Relaxed structures from a DFT study of Al on Ta's site in Ta (Im-3m)

They can include metastable forms and reference structures, such as a clean host or a free molecule. Learned potentials proposed many of the starting structures, and made any amorphous part.

A periodic cell (AlTa215), relaxed in r2SCAN:
216
Lattice="-9.9163 9.9163 9.9163 9.9163 -9.9163 9.9163 9.9163 9.9163 -9.9163" pbc="T T T"
Ta 8.252 8.252 -8.252
Ta 6.604 6.604 -6.604
Ta 9.916 6.613 -6.613
Ta 6.613 9.916 -6.613
Ta 4.958 4.958 -4.958
Ta 8.267 4.959 -4.959
Ta 11.566 4.959 -4.959
Ta 4.959 8.267 -4.959
Ta 8.268 8.268 -4.969
Ta 4.959 11.566 -4.959
Ta 3.312 3.312 -3.312
Ta 6.607 3.302 -3.302
Ta 9.916 3.305 -3.305
Ta 13.226 3.302 -3.302
Ta 3.302 6.607 -3.302
Ta 6.614 6.614 -3.309
Ta 9.916 6.613 -3.308
Ta 3.305 9.916 -3.305
Ta 6.613 9.916 -3.308
Ta 3.302 13.226 -3.302
Ta 1.664 1.664 -1.664
Ta 8.262 1.654 -1.654
Ta 11.571 1.654 -1.654
Ta 8.263 4.958 -1.653
Ta 11.569 4.958 -1.653
Ta 1.654 8.262 -1.654
Ta 4.958 8.263 -1.653
Ta 8.263 8.263 -1.654
Ta 1.654 11.571 -1.654
Ta 4.958 11.569 -1.653
Ta 4.947 1.649 -1.649
Ta 14.885 1.649 -1.649
Ta 1.649 4.947 -1.649
Ta 4.957 4.957 -1.649
Ta 1.649 14.885 -1.649
Al 0 0 0
Ta 3.293 0 0
Ta 6.624 0 0
Ta 9.916 0 0
Ta 13.209 0 0
Ta 16.539 0 0
Ta 0 3.293 0
Ta 3.304 3.304 0
Ta 6.608 3.304 0
Ta 9.916 3.306 0
Ta 13.225 3.304 0
Ta 0 6.624 0
Ta 3.304 6.608 0
Ta 6.611 6.611 0
Ta 9.916 6.611 0
Ta 0 9.916 0
Ta 3.306 9.916 0
Ta 6.611 9.916 0
Ta 0 13.209 0
Ta 3.304 13.225 0
Ta 0 16.539 0
Ta 4.947 -1.649 1.649
Ta 14.885 -1.649 1.649
Ta 4.947 1.649 1.649
Ta 14.885 1.649 1.649
Ta -1.649 4.947 1.649
Ta 1.649 4.947 1.649
Ta 4.957 4.957 1.649
Ta -1.649 14.885 1.649
Ta 1.649 14.885 1.649
Ta 1.664 -1.664 1.664
Ta 8.262 -1.654 1.654
Ta 11.571 -1.654 1.654
Ta -1.664 1.664 1.664
Ta 1.664 1.664 1.664
Ta 8.262 1.654 1.654
Ta 11.571 1.654 1.654
Ta 8.263 4.958 1.653
Ta 11.569 4.958 1.653
Ta -1.654 8.262 1.654
Ta 1.654 8.262 1.654
Ta 4.958 8.263 1.653
Ta 8.263 8.263 1.654
Ta -1.654 11.571 1.654
Ta 1.654 11.571 1.654
Ta 4.958 11.569 1.653
Ta 3.312 -3.312 3.312
Ta 6.607 -3.302 3.302
Ta 9.916 -3.305 3.305
Ta 13.226 -3.302 3.302
Ta 0 0 3.293
Ta 3.304 0 3.304
Ta 6.608 0 3.304
Ta 9.916 0 3.306
Ta 13.225 0 3.304
Ta -3.312 3.312 3.312
Ta 0 3.304 3.304
Ta 3.312 3.312 3.312
Ta 6.607 3.302 3.302
Ta 9.916 3.305 3.305
Ta 13.226 3.302 3.302
Ta -3.302 6.607 3.302
Ta 0 6.608 3.304
Ta 3.302 6.607 3.302
Ta 6.614 6.614 3.309
Ta 9.916 6.613 3.308
Ta -3.305 9.916 3.305
Ta 0 9.916 3.306
Ta 3.305 9.916 3.305
Ta 6.613 9.916 3.308
Ta -3.302 13.226 3.302
Ta 0 13.225 3.304
Ta 3.302 13.226 3.302
Ta 1.649 -1.649 4.947
Ta -1.649 1.649 4.947
Ta 1.649 1.649 4.947
Ta 4.958 -4.958 4.958
Ta 8.267 -4.959 4.959
Ta 11.566 -4.959 4.959
Ta 8.263 -1.653 4.958
Ta 11.569 -1.653 4.958
Ta 4.957 -1.649 4.957
Ta 4.957 1.649 4.957
Ta 8.263 1.653 4.958
Ta 11.569 1.653 4.958
Ta -4.958 4.958 4.958
Ta -1.649 4.957 4.957
Ta 1.649 4.957 4.957
Ta 4.958 4.958 4.958
Ta 8.267 4.959 4.959
Ta 11.566 4.959 4.959
Ta -4.959 8.267 4.959
Ta -1.653 8.263 4.958
Ta 1.653 8.263 4.958
Ta 4.959 8.267 4.959
Ta 8.268 8.268 4.969
Ta -4.959 11.566 4.959
Ta -1.653 11.569 4.958
Ta 1.653 11.569 4.958
Ta 4.959 11.566 4.959
Ta 6.604 -6.604 6.604
Ta 9.916 -6.613 6.613
Ta 3.302 -3.302 6.607
Ta 6.614 -3.309 6.614
Ta 9.916 -3.308 6.613
Ta 0 0 6.624
Ta 3.304 0 6.608
Ta 6.611 0 6.611
Ta 9.916 0 6.611
Ta -3.302 3.302 6.607
Ta 0 3.304 6.608
Ta 3.302 3.302 6.607
Ta 6.614 3.309 6.614
Ta 9.916 3.308 6.613
Ta -6.604 6.604 6.604
Ta -3.309 6.614 6.614
Ta 0 6.611 6.611
Ta 3.309 6.614 6.614
Ta 6.604 6.604 6.604
Ta 9.916 6.613 6.613
Ta -6.613 9.916 6.613
Ta -3.308 9.916 6.613
Ta 0 9.916 6.611
Ta 3.308 9.916 6.613
Ta 6.613 9.916 6.613
Ta 8.252 -8.252 8.252
Ta 4.959 -4.959 8.267
Ta 8.268 -4.969 8.268
Ta 1.654 -1.654 8.262
Ta 4.958 -1.653 8.263
Ta 8.263 -1.654 8.263
Ta -1.654 1.654 8.262
Ta 1.654 1.654 8.262
Ta 4.958 1.653 8.263
Ta 8.263 1.654 8.263
Ta -4.959 4.959 8.267
Ta -1.653 4.958 8.263
Ta 1.653 4.958 8.263
Ta 4.959 4.959 8.267
Ta 8.268 4.969 8.268
Ta -8.252 8.252 8.252
Ta -4.969 8.268 8.268
Ta -1.654 8.263 8.263
Ta 1.654 8.263 8.263
Ta 4.969 8.268 8.268
Ta 8.252 8.252 8.252
Ta 6.613 -6.613 9.916
Ta 3.305 -3.305 9.916
Ta 6.613 -3.308 9.916
Ta 0 0 9.916
Ta 3.306 0 9.916
Ta 6.611 0 9.916
Ta -3.305 3.305 9.916
Ta 0 3.306 9.916
Ta 3.305 3.305 9.916
Ta 6.613 3.308 9.916
Ta -6.613 6.613 9.916
Ta -3.308 6.613 9.916
Ta 0 6.611 9.916
Ta 3.308 6.613 9.916
Ta 6.613 6.613 9.916
Ta 4.959 -4.959 11.566
Ta 1.654 -1.654 11.571
Ta 4.958 -1.653 11.569
Ta -1.654 1.654 11.571
Ta 1.654 1.654 11.571
Ta 4.958 1.653 11.569
Ta -4.959 4.959 11.566
Ta -1.653 4.958 11.569
Ta 1.653 4.958 11.569
Ta 4.959 4.959 11.566
Ta 3.302 -3.302 13.226
Ta 0 0 13.209
Ta 3.304 0 13.225
Ta -3.302 3.302 13.226
Ta 0 3.304 13.225
Ta 3.302 3.302 13.226
Ta 1.649 -1.649 14.885
Ta -1.649 1.649 14.885
Ta 1.649 1.649 14.885
Ta 0 0 16.539
